Relaxed crystal structures

BiNb2O6 (C2/c), relaxed in r2SCAN:
{"group": "C2/c", "cell": {"a": 16.82, "b": 4.963, "c": 5.589, "beta": 90.18}, "sites": [["Bi", "4e", 0, 0.225, 0.25], ["Nb", "8f", 0.3275, 0.2448, 0.3223], ["O", "8f", 0.431, 0.414, 0.4124], ["O", "8f", 0.3644, 0.0472, 0.0613], ["O", "8f", 0.2199, 0.0633, 0.3528]]}

BiW2O6 (C2/c), relaxed in r2SCAN:
{"group": "C2/c", "cell": {"a": 16.421, "b": 4.976, "c": 5.612, "beta": 89.05}, "sites": [["Bi", "4e", 0, 0.2136, 0.25], ["W", "8f", 0.3197, 0.2333, 0.3893], ["O", "8f", 0.4291, 0.4103, 0.4191], ["O", "8f", 0.3582, 0.022, 0.1105], ["O", "8f", 0.2169, 0.0222, 0.3289]]}

BiReO4 (C2/c), relaxed in r2SCAN:
{"group": "C2/c", "cell": {"a": 12.14, "b": 4.862, "c": 5.536, "beta": 102.37}, "sites": [["Bi", "4e", 0, 0.7713, 0.25], ["Re", "4d", 0.25, 0.25, 0.5], ["O", "8f", 0.4037, 0.4057, 0.5445], ["O", "8f", 0.2969, 0.0028, 0.7691]]}
